Relaxed structures from a DFT study of a vacancy of C next to interstitial H in SiC (P63mc)

They can include metastable forms and reference structures, such as a clean host or a free molecule. Learned potentials proposed many of the starting structures, and made any amorphous part.

A periodic cell (C199HSi200, charge +1), relaxed in DD-r2SCAN (15.1% exact exchange):
400
Lattice="15.3472 0 0 -7.6736 13.2911 0 0 0 20.0951" pbc="T T T"
Si 10.739 2.661 -0.001
Si -0.004 5.321 0
Si 3.067 5.319 -0.001
Si 6.136 5.318 -0.002
Si -1.539 7.98 -0.001
Si 1.532 7.977 0.001
Si 4.601 7.976 -0.001
Si -0.007 10.635 -0.001
Si 3.064 10.634 0
C 3.051 0.015 1.859
C 6.141 0.01 1.864
C 9.202 0.002 1.884
C 12.27 0.003 1.883
C 15.337 0.006 1.877
C 1.526 2.667 1.879
C 4.601 2.662 1.882
C 7.67 2.661 1.885
C 10.738 2.661 1.884
C 13.806 2.663 1.883
C -0.007 5.325 1.886
C 3.066 5.319 1.884
C 6.136 5.318 1.884
C 9.204 5.319 1.885
C 12.273 5.321 1.884
C -1.543 7.985 1.892
C 1.529 7.978 1.888
C 4.6 7.976 1.884
C 7.669 7.976 1.882
C 10.736 7.968 1.864
C -3.087 10.643 1.872
C -0.013 10.635 1.892
C 3.059 10.635 1.886
C 6.127 10.636 1.879
C 9.186 10.641 1.859
Si -4.64 9.739 2.449
Si -3.08 12.44 2.449
Si -0.008 1.779 2.506
Si 3.06 1.785 2.499
Si 6.136 1.776 2.509
Si 9.204 1.774 2.512
Si 12.272 1.775 2.511
Si -1.54 4.435 2.511
Si 1.529 4.438 2.51
Si 4.601 4.434 2.511
Si 7.671 4.432 2.513
Si 10.739 4.433 2.512
Si -3.076 7.092 2.508
Si -0.006 7.096 2.516
Si 3.066 7.091 2.512
Si 6.135 7.09 2.511
Si 9.204 7.09 2.509
Si 1.525 9.749 2.516
Si 4.594 9.748 2.51
Si 7.658 9.748 2.499
Si -1.552 9.757 2.504
Si -6.151 12.412 2.49
Si -0.006 12.409 2.508
Si 3.063 12.407 2.511
Si 6.13 12.408 2.506
C -4.664 9.733 4.324
C -3.087 12.463 4.324
C -0.006 1.778 4.399
C 3.059 1.788 4.393
C 6.136 1.765 4.407
C 9.205 1.771 4.404
C 12.274 1.775 4.402
C -1.539 4.437 4.403
C 1.528 4.441 4.402
C 4.604 4.43 4.403
C 7.674 4.43 4.406
C 10.742 4.434 4.404
C -3.074 7.097 4.403
C -0.013 7.106 4.41
C 3.066 7.09 4.404
C 6.139 7.089 4.403
C 9.213 7.095 4.407
C 1.513 9.75 4.41
C 4.592 9.747 4.402
C 7.654 9.748 4.393
C -1.589 9.778 4.444
C -6.149 12.411 4.387
C -0.01 12.405 4.403
C 3.062 12.405 4.403
C 6.131 12.407 4.399
Si -3.18 10.697 4.783
Si 3.051 0.023 4.988
Si 9.204 0 5.024
Si 12.27 0.003 5.022
Si 15.335 0.007 5.014
Si 1.526 2.67 5.017
Si 4.603 2.659 5.021
Si 7.672 2.655 5.023
Si 10.74 2.66 5.023
Si 13.806 2.663 5.022
Si -3.072 5.321 5.024
Si -0.006 5.325 5.024
Si 3.069 5.318 5.023
Si 6.14 5.316 5.024
Si 9.21 5.32 5.023
Si -4.599 7.989 5.016
Si -1.552 7.984 5.038
Si 1.533 7.976 5.028
Si 4.603 7.974 5.023
Si 7.673 7.976 5.021
Si -0.016 10.643 5.038
Si 3.059 10.634 5.024
Si 6.124 10.635 5.017
Si 9.179 10.637 4.988
Si -1.544 13.279 5.016
H -3.7 10.997 6.208
C 3.071 0.008 6.885
C 12.274 0 6.907
C 15.343 0.003 6.901
C 4.609 2.643 6.906
C 7.667 2.639 6.909
C -1.537 2.662 6.907
C 1.537 2.66 6.903
C 10.743 2.658 6.907
C -3.062 5.326 6.909
C 0.007 5.316 6.909
C 3.079 5.308 6.908
C 6.147 5.312 6.908
C 9.222 5.332 6.909
C -1.505 7.974 6.921
C 1.556 7.963 6.912
C 4.616 7.971 6.908
C 7.689 7.978 6.906
C -4.549 8.057 6.909
C 0.016 10.607 6.921
C 3.073 10.627 6.909
C 6.139 10.631 6.903
C 9.203 10.628 6.885
C -1.578 13.202 6.909
C 1.53 13.28 6.909
Si 1.518 0.897 7.535
Si 4.609 0.873 7.54
Si 7.662 0.851 7.541
Si 10.739 0.886 7.538
Si 13.805 0.89 7.535
Si -0.001 3.544 7.538
Si 3.077 3.538 7.537
Si 6.141 3.538 7.537
Si 9.212 3.542 7.538
Si 12.276 3.548 7.538
Si -1.525 6.197 7.548
Si 1.547 6.193 7.541
Si 4.612 6.198 7.537
Si 7.68 6.204 7.537
Si 10.768 6.23 7.541
Si 0.036 8.84 7.55
Si 3.084 8.855 7.541
Si 6.148 8.858 7.537
Si 9.222 8.863 7.54
Si 1.545 11.514 7.548
Si 4.604 11.52 7.538
Si 7.656 11.528 7.535
Si -4.707 11.578 7.525
Si -2.964 8.899 7.635
Si -1.515 11.409 7.635
C 1.541 0.88 9.421
C 4.613 0.879 9.426
C 7.674 0.877 9.427
C 10.744 0.884 9.427
C 13.815 0.885 9.424
C 0.005 3.54 9.426
C 3.075 3.538 9.426
C 6.143 3.54 9.425
C 9.211 3.543 9.426
C 12.28 3.545 9.427
C -1.525 6.198 9.435
C 1.543 6.196 9.429
C 4.611 6.199 9.426
C 7.679 6.201 9.425
C 10.751 6.207 9.427
C 0.013 8.853 9.439
C 3.079 8.857 9.429
C 6.147 8.859 9.426
C 9.219 8.857 9.426
C -4.582 11.506 9.391
C 1.544 11.513 9.435
C 4.61 11.517 9.426
C 7.682 11.517 9.421
C -3.049 8.843 9.488
C -1.51 11.51 9.488
Si 0.002 -0.001 10.048
Si 3.081 0.005 10.044
Si 12.28 -0.001 10.049
Si -1.532 2.657 10.049
Si 1.54 2.657 10.048
Si 4.61 2.657 10.049
Si 7.677 2.655 10.047
Si 10.746 2.657 10.049
Si 6.144 5.313 10.048
Si 9.213 5.315 10.047
Si 7.678 7.97 10.049
Si 6.143 10.629 10.048
Si 9.21 10.621 10.044
Si 6.148 0.001 10.067
Si -3.063 5.315 10.053
Si 0.009 5.31 10.053
Si 3.077 5.312 10.05
Si -4.6 7.966 10.067
Si -1.51 7.959 10.079
Si 1.549 7.966 10.057
Si 4.612 7.97 10.05
Si -3.051 10.622 10.075
Si 0.026 10.62 10.079
Si 3.08 10.628 10.053
Si 1.539 13.287 10.053
C 6.142 0 11.943
C 12.28 -0.001 11.931
C -1.532 2.657 11.931
C 1.538 2.655 11.929
C 4.608 2.655 11.931
C 7.677 2.655 11.93
C 10.746 2.657 11.932
C -3.066 5.315 11.934
C 0.006 5.313 11.935
C 3.075 5.313 11.932
C 6.144 5.314 11.931
C 9.213 5.315 11.93
C -4.602 7.972 11.943
C 1.543 7.97 11.938
C 4.61 7.972 11.932
C 7.679 7.973 11.931
C -6.13 10.633 11.924
C -3.069 10.633 11.945
C 3.075 10.63 11.935
C 6.144 10.632 11.929
C -7.671 13.289 11.928
C -4.6 13.284 11.924
C 1.538 13.289 11.934
C -1.523 7.969 11.951
C 0.011 10.626 11.951
Si 0.002 1.771 12.559
Si 3.073 1.77 12.558
Si 6.143 1.773 12.565
Si 9.212 1.771 12.562
Si 12.28 1.771 12.561
Si -1.531 4.428 12.563
Si 1.54 4.427 12.562
Si 4.609 4.428 12.561
Si 7.678 4.428 12.559
Si 10.746 4.428 12.562
Si -3.065 7.085 12.569
Si 0.011 7.083 12.573
Si 3.077 7.084 12.564
Si 6.143 7.086 12.561
Si 9.21 7.085 12.565
Si -4.603 9.744 12.569
Si -1.528 9.743 12.573
Si 1.545 9.74 12.573
Si 4.609 9.744 12.562
Si 7.677 9.745 12.558
Si -6.137 12.404 12.558
Si -3.066 12.405 12.569
Si 0.006 12.403 12.569
Si 3.073 12.403 12.563
Si 6.141 12.404 12.559
C 0.001 1.772 14.448
C 3.071 1.771 14.446
C 12.279 1.772 14.45
C 4.606 4.429 14.45
C 7.675 4.429 14.448
C 6.141 7.088 14.45
C 7.676 9.747 14.446
C -6.138 12.405 14.445
C 6.139 12.404 14.448
C 6.141 1.773 14.452
C 9.21 1.771 14.451
C -1.533 4.43 14.451
C 1.537 4.429 14.451
C 10.744 4.43 14.451
C -3.068 7.088 14.455
C 0.005 7.087 14.458
C 3.073 7.087 14.453
C 9.209 7.087 14.452
C -4.604 9.746 14.453
C -1.534 9.746 14.457
C 1.539 9.744 14.458
C 4.606 9.745 14.451
C -3.069 12.406 14.453
C 0.002 12.404 14.455
C 3.071 12.404 14.451
Si -0.001 0 15.067
Si 3.069 0.001 15.07
Si 6.14 0.001 15.073
Si 9.21 0 15.073
Si 12.278 0 15.071
Si -1.534 2.658 15.071
Si 1.535 2.658 15.069
Si 4.605 2.658 15.07
Si 7.675 2.659 15.071
Si 10.744 2.658 15.072
Si -3.068 5.315 15.073
Si 0.002 5.315 15.075
Si 3.071 5.315 15.073
Si 6.14 5.316 15.071
Si 9.209 5.315 15.071
Si -4.604 7.973 15.073
Si -1.532 7.973 15.075
Si 1.539 7.972 15.078
Si 4.606 7.974 15.073
Si 7.674 7.974 15.07
Si -6.14 10.633 15.07
Si -3.069 10.633 15.073
Si 0.003 10.632 15.075
Si 3.072 10.632 15.075
Si 6.139 10.633 15.069
C 15.344 0.002 16.95
C 3.066 0.002 16.952
C 6.138 0.002 16.955
C 9.208 0 16.956
C 12.276 0.001 16.954
C -1.536 2.66 16.954
C 1.533 2.661 16.952
C 4.602 2.66 16.953
C 7.673 2.66 16.954
C 10.742 2.659 16.956
C -3.07 5.317 16.956
C -0.001 5.318 16.958
C 3.068 5.317 16.956
C 6.138 5.317 16.954
C 9.207 5.316 16.954
C -1.535 7.975 16.958
C 1.534 7.975 16.96
C 4.603 7.975 16.956
C 7.671 7.975 16.953
C 10.741 7.975 16.955
C -3.071 10.634 16.955
C -0.001 10.633 16.958
C 3.068 10.633 16.958
C 6.136 10.633 16.952
C 9.205 10.635 16.952
Si 1.529 0.89 17.576
Si 4.602 0.889 17.578
Si 7.674 0.889 17.58
Si 10.742 0.887 17.583
Si 13.809 0.888 17.58
Si -0.002 3.546 17.583
Si 3.068 3.546 17.582
Si 6.138 3.546 17.582
Si 9.207 3.545 17.583
Si 12.276 3.545 17.583
Si -1.536 6.204 17.585
Si 1.534 6.203 17.586
Si 4.603 6.203 17.584
Si 7.672 6.203 17.582
Si 10.741 6.201 17.58
Si -3.071 8.861 17.58
Si -0.001 8.861 17.586
Si 3.069 8.861 17.586
Si 6.137 8.862 17.582
Si 9.205 8.861 17.578
Si -4.608 11.521 17.576
Si -1.536 11.52 17.58
Si 1.533 11.52 17.585
Si 4.601 11.52 17.583
Si 7.668 11.522 17.576
C 1.525 0.893 19.464
C 4.6 0.89 19.467
C 7.673 0.891 19.468
C 10.739 0.888 19.474
C 13.806 0.89 19.471
C -0.006 3.549 19.473
C 3.066 3.547 19.473
C 6.136 3.546 19.473
C 9.205 3.546 19.474
C 12.274 3.547 19.474
C -1.539 6.207 19.478
C 1.532 6.205 19.477
C 4.602 6.204 19.474
C 7.671 6.204 19.473
C 10.739 6.2 19.468
C -3.074 8.863 19.47
C -0.004 8.863 19.477
C 3.066 8.862 19.477
C 6.135 8.863 19.473
C 9.203 8.862 19.467
C -4.612 11.524 19.465
C -1.539 11.522 19.47
C 1.529 11.52 19.478
C 4.597 11.521 19.473
C 7.663 11.524 19.464
Si 3.058 0.009 20.073
Si 6.14 0.007 20.078
Si 9.204 0.003 20.093
Si 12.272 0.003 20.092
Si 15.339 0.005 20.086
Si 1.528 2.664 20.089
Si 4.601 2.662 20.09
Si 7.671 2.661 20.093
Si 13.807 2.662 20.092
Si 9.204 5.318 20.093
Si 12.273 5.319 20.093
Si 7.669 7.976 20.09
Si 10.737 7.97 20.078
Si -3.076 10.637 20.077
Si 6.131 10.636 20.089
Si 9.195 10.638 20.073

A periodic cell (C199HSi200, net moment 1 μB), relaxed in DD-r2SCAN (15.1% exact exchange):
400
Lattice="15.3472 0 0 -7.6736 13.2911 0 0 0 20.0951" pbc="T T T"
Si 9.207 0.001 -0.001
Si 12.275 0.002 -0.001
Si 4.603 2.658 -0.002
Si 7.672 2.659 0
Si 10.741 2.66 0
Si 13.81 2.66 -0.001
Si -3.071 5.318 -0.001
Si -0.001 5.318 -0.001
Si 3.069 5.316 0
Si 6.139 5.317 0.001
Si 9.207 5.317 0
Si 1.534 7.975 0
Si 4.604 7.975 0
Si 7.673 7.975 -0.001
Si 3.067 10.633 -0.001
C 3.058 0.008 1.865
C 6.142 0.003 1.868
C 9.205 0 1.883
C 12.273 0.002 1.883
C 15.341 0.004 1.88
C 1.53 2.662 1.881
C 4.604 2.657 1.884
C 7.672 2.658 1.886
C 10.74 2.66 1.884
C 13.809 2.661 1.883
C -3.071 5.319 1.883
C -0.002 5.319 1.884
C 3.07 5.316 1.884
C 6.14 5.316 1.885
C 9.208 5.318 1.886
C -1.536 7.976 1.88
C 1.535 7.975 1.884
C 4.605 7.974 1.884
C 7.674 7.975 1.884
C 10.742 7.97 1.868
C -3.075 10.636 1.869
C -0.002 10.633 1.88
C 3.066 10.633 1.884
C 6.134 10.635 1.881
C 9.196 10.639 1.865
Si -0.004 1.776 2.511
Si 3.065 1.777 2.507
Si 6.138 1.769 2.513
Si 9.207 1.772 2.513
Si 12.275 1.774 2.512
Si -1.536 4.434 2.512
Si 1.533 4.433 2.511
Si 4.605 4.429 2.513
Si 7.675 4.43 2.515
Si 10.743 4.432 2.513
Si -3.07 7.092 2.509
Si -0.001 7.091 2.512
Si 3.071 7.088 2.512
Si 6.141 7.088 2.513
Si 9.211 7.091 2.513
Si -4.623 9.744 2.471
Si -1.537 9.748 2.498
Si 1.532 9.746 2.512
Si 4.601 9.747 2.511
Si 7.667 9.749 2.507
Si -6.145 12.409 2.501
Si -3.076 12.423 2.471
Si -0.004 12.404 2.509
Si 3.066 12.405 2.512
Si 6.134 12.407 2.511
C -4.64 9.743 4.341
C -3.084 12.439 4.341
C -0.005 1.777 4.401
C 3.062 1.779 4.397
C 6.138 1.759 4.409
C 9.207 1.769 4.404
C 12.275 1.774 4.402
C -1.536 4.436 4.403
C 1.534 4.435 4.401
C 4.609 4.426 4.404
C 7.679 4.428 4.407
C 10.745 4.433 4.404
C -3.066 7.098 4.401
C 0.001 7.094 4.403
C 3.075 7.085 4.401
C 6.145 7.087 4.404
C 9.219 7.096 4.409
C 1.53 9.744 4.403
C 4.6 9.745 4.401
C 7.664 9.75 4.397
C -1.546 9.754 4.397
C -6.148 12.41 4.394
C -0.006 12.398 4.401
C 3.064 12.403 4.403
C 6.132 12.407 4.401
Si -3.12 10.662 4.881
Si 3.057 0.009 5.011
Si 12.271 0.002 5.023
Si 15.338 0.005 5.022
Si 1.529 2.664 5.022
Si 4.604 2.651 5.024
Si 7.671 2.65 5.025
Si 10.74 2.66 5.023
Si 13.808 2.663 5.023
Si -3.068 5.325 5.023
Si 0 5.321 5.024
Si 3.074 5.313 5.023
Si 6.144 5.314 5.025
Si 9.214 5.323 5.025
Si -4.59 8.001 5.02
Si -1.533 7.981 5.03
Si 1.542 7.971 5.023
Si 4.61 7.973 5.023
Si 7.68 7.978 5.024
Si -0.005 10.628 5.03
Si 3.066 10.63 5.024
Si 6.131 10.635 5.022
Si 9.194 10.639 5.011
Si -1.551 13.265 5.02
Si 1.528 13.286 5.023
H -3.688 10.99 6.314
C 3.038 0.029 6.901
C 12.267 0.002 6.908
C 15.331 0.01 6.907
C 4.608 2.639 6.909
C 7.663 2.632 6.909
C 1.527 2.668 6.906
C 10.739 2.661 6.907
C 13.805 2.667 6.908
C -3.063 5.333 6.907
C 0.007 5.317 6.909
C 3.081 5.306 6.907
C 6.149 5.311 6.909
C 9.226 5.339 6.909
C -1.492 7.967 6.913
C 1.566 7.957 6.907
C 4.62 7.97 6.907
C 7.692 7.981 6.909
C -4.536 8.086 6.908
C 0.029 10.6 6.913
C 3.073 10.627 6.909
C 6.126 10.635 6.906
C 9.167 10.645 6.901
C -1.597 13.177 6.908
C 1.524 13.278 6.907
Si 7.645 0.833 7.537
Si 1.513 0.903 7.537
Si 4.59 0.857 7.538
Si 10.731 0.886 7.536
Si 13.799 0.894 7.536
Si -0.004 3.55 7.537
Si 3.073 3.534 7.536
Si 6.138 3.534 7.536
Si 9.208 3.545 7.536
Si 12.272 3.555 7.536
Si -1.524 6.206 7.541
Si 1.549 6.191 7.537
Si 4.614 6.197 7.536
Si 7.682 6.209 7.536
Si 10.775 6.254 7.537
Si 0.043 8.836 7.538
Si 3.087 8.855 7.537
Si 6.149 8.862 7.536
Si 9.226 8.887 7.538
Si 1.537 11.508 7.541
Si 4.597 11.52 7.537
Si 7.648 11.529 7.537
Si -2.925 8.978 7.594
Si -1.563 11.335 7.594
Si -4.69 11.568 7.553
C 1.528 0.89 9.427
C 4.601 0.876 9.428
C 7.666 0.875 9.425
C 10.737 0.886 9.426
C 13.806 0.89 9.426
C -0.002 3.546 9.427
C 3.071 3.539 9.426
C 6.138 3.541 9.425
C 9.206 3.545 9.425
C 12.274 3.55 9.426
C -1.529 6.204 9.431
C 1.541 6.197 9.428
C 4.609 6.2 9.426
C 7.677 6.205 9.425
C 10.749 6.215 9.425
C 0.013 8.853 9.432
C 3.077 8.858 9.428
C 6.144 8.862 9.426
C 9.215 8.868 9.429
C -4.617 11.526 9.445
C 1.536 11.513 9.431
C 4.602 11.52 9.427
C 7.667 11.523 9.427
C -3.05 8.86 9.469
C -1.524 11.503 9.468
Si 12.273 0.001 10.047
Si 15.341 0.003 10.049
Si -1.538 2.662 10.047
Si 1.533 2.66 10.049
Si 4.605 2.652 10.046
Si 7.672 2.653 10.042
Si 10.741 2.66 10.046
Si -3.067 5.322 10.048
Si 0.004 5.316 10.05
Si 3.075 5.312 10.048
Si 6.143 5.314 10.046
Si 9.212 5.321 10.042
Si 4.611 7.972 10.048
Si 7.679 7.977 10.046
Si 3.072 10.63 10.05
Si 6.136 10.634 10.049
Si 1.531 13.286 10.048
Si 3.062 0.006 10.057
Si -4.597 7.982 10.053
Si -1.52 7.971 10.065
Si 1.545 7.969 10.052
Si -3.072 10.634 10.071
Si 0.01 10.622 10.065
Si 9.199 10.637 10.057
Si -1.537 13.281 10.053
C 3.067 0.003 11.939
C 12.275 0.001 11.931
C 15.344 0.002 11.932
C -1.536 2.66 11.931
C 1.534 2.659 11.933
C 4.605 2.656 11.931
C 7.674 2.655 11.928
C 10.742 2.659 11.93
C -3.069 5.319 11.932
C 0.002 5.317 11.934
C 3.073 5.314 11.932
C 6.141 5.315 11.93
C 9.211 5.318 11.928
C -4.604 7.977 11.937
C -1.527 7.973 11.945
C 1.54 7.971 11.936
C 4.608 7.973 11.932
C 7.676 7.975 11.931
C -3.075 10.636 11.949
C 0.005 10.627 11.945
C 3.07 10.631 11.934
C 6.138 10.633 11.933
C 9.204 10.633 11.939
C -1.537 13.289 11.937
C 1.533 13.289 11.932
Si -0.002 1.774 12.56
Si 3.069 1.775 12.563
Si 6.139 1.771 12.56
Si 9.208 1.771 12.559
Si 12.277 1.773 12.559
Si -1.534 4.432 12.56
Si 1.536 4.431 12.561
Si 4.607 4.429 12.559
Si 7.676 4.429 12.556
Si 10.744 4.431 12.559
Si -3.068 7.09 12.563
Si 0.006 7.087 12.567
Si 3.074 7.086 12.562
Si 6.142 7.087 12.559
Si 9.21 7.089 12.56
Si -4.608 9.748 12.568
Si -1.535 9.747 12.568
Si 1.539 9.743 12.567
Si 4.605 9.745 12.561
Si 7.671 9.746 12.563
Si -6.142 12.407 12.563
Si -3.072 12.408 12.568
Si -0.001 12.403 12.563
Si 3.068 12.404 12.56
Si 6.137 12.406 12.56
C -0.001 1.774 14.45
C 9.208 1.772 14.449
C 12.277 1.773 14.45
C 4.605 4.43 14.449
C 7.674 4.43 14.447
C 10.743 4.431 14.449
C 6.14 7.088 14.449
C 6.137 12.405 14.45
C 3.069 1.774 14.452
C 6.139 1.773 14.45
C -1.534 4.432 14.45
C 1.535 4.431 14.451
C -3.069 7.089 14.452
C 0.003 7.088 14.455
C 3.071 7.088 14.452
C 9.208 7.088 14.45
C -4.607 9.747 14.455
C -1.535 9.747 14.455
C 1.536 9.745 14.455
C 4.604 9.746 14.451
C 7.671 9.746 14.452
C -6.141 12.406 14.452
C -3.071 12.407 14.455
C 0 12.405 14.452
C 3.069 12.404 14.45
Si 3.067 0.002 15.072
Si 6.139 0.001 15.072
Si 9.208 0 15.071
Si 12.276 0.001 15.07
Si 15.345 0.002 15.07
Si -1.536 2.659 15.07
Si 1.534 2.66 15.071
Si 4.604 2.659 15.071
Si 7.674 2.659 15.07
Si 10.742 2.659 15.07
Si -3.07 5.317 15.071
Si 0.001 5.316 15.073
Si 3.071 5.316 15.072
Si 6.14 5.316 15.07
Si 9.208 5.316 15.07
Si -4.605 7.974 15.072
Si -1.534 7.974 15.073
Si 1.537 7.973 15.074
Si 4.605 7.974 15.072
Si 7.673 7.974 15.071
Si -3.071 10.634 15.072
Si 0.001 10.632 15.072
Si 3.07 10.632 15.072
Si 6.137 10.633 15.071
Si 9.205 10.634 15.072
C 3.067 0.002 16.954
C 6.139 0.002 16.954
C 9.208 0.001 16.954
C 12.276 0.001 16.955
C 15.344 0.002 16.953
C -1.536 2.66 16.955
C 1.533 2.66 16.954
C 4.604 2.66 16.954
C 7.673 2.66 16.954
C 10.742 2.659 16.955
C -3.07 5.317 16.954
C 0 5.317 16.956
C 3.069 5.317 16.956
C 6.139 5.317 16.954
C 9.207 5.316 16.954
C -1.535 7.975 16.955
C 1.535 7.974 16.957
C 4.604 7.975 16.956
C 7.672 7.975 16.954
C 10.742 7.974 16.954
C -3.071 10.634 16.954
C 0 10.633 16.955
C 3.069 10.633 16.956
C 6.136 10.633 16.954
C 9.205 10.634 16.954
Si 1.531 0.888 17.58
Si 4.603 0.888 17.581
Si 7.674 0.888 17.581
Si 10.742 0.887 17.583
Si 13.81 0.888 17.582
Si -0.002 3.545 17.583
Si 3.069 3.545 17.583
Si 6.138 3.545 17.583
Si 9.207 3.545 17.583
Si 12.276 3.545 17.583
Si -1.536 6.203 17.583
Si 1.535 6.202 17.585
Si 4.604 6.203 17.584
Si 7.673 6.203 17.583
Si 10.742 6.201 17.581
Si -3.07 8.861 17.58
Si 0 8.861 17.583
Si 3.07 8.861 17.585
Si 6.138 8.861 17.583
Si 9.206 8.861 17.581
Si -4.607 11.52 17.579
Si -1.535 11.52 17.58
Si 1.534 11.52 17.583
Si 4.602 11.52 17.583
Si 7.67 11.521 17.58
C 1.528 0.89 19.467
C 4.602 0.888 19.469
C 7.675 0.889 19.469
C 10.741 0.888 19.474
C 13.808 0.889 19.472
C -0.003 3.546 19.473
C 3.068 3.545 19.474
C 6.138 3.545 19.474
C 9.206 3.545 19.474
C 12.275 3.546 19.474
C -1.536 6.203 19.473
C 1.534 6.203 19.475
C 4.604 6.203 19.474
C 7.673 6.203 19.474
C 10.741 6.2 19.469
C -3.071 8.861 19.468
C 0 8.861 19.473
C 3.069 8.861 19.475
C 6.138 8.862 19.474
C 9.206 8.862 19.469
C -4.608 11.521 19.466
C -1.535 11.52 19.468
C 1.534 11.52 19.473
C 4.601 11.521 19.473
C 7.667 11.523 19.467
Si 3.062 0.004 20.082
Si 6.141 0.003 20.084
Si 15.342 0.003 20.091
Si 1.531 2.66 20.092
Si -1.536 7.975 20.091
Si 10.742 7.972 20.084
Si -3.072 10.634 20.082
Si -0.001 10.634 20.091
Si 6.135 10.635 20.092
Si 9.201 10.637 20.082
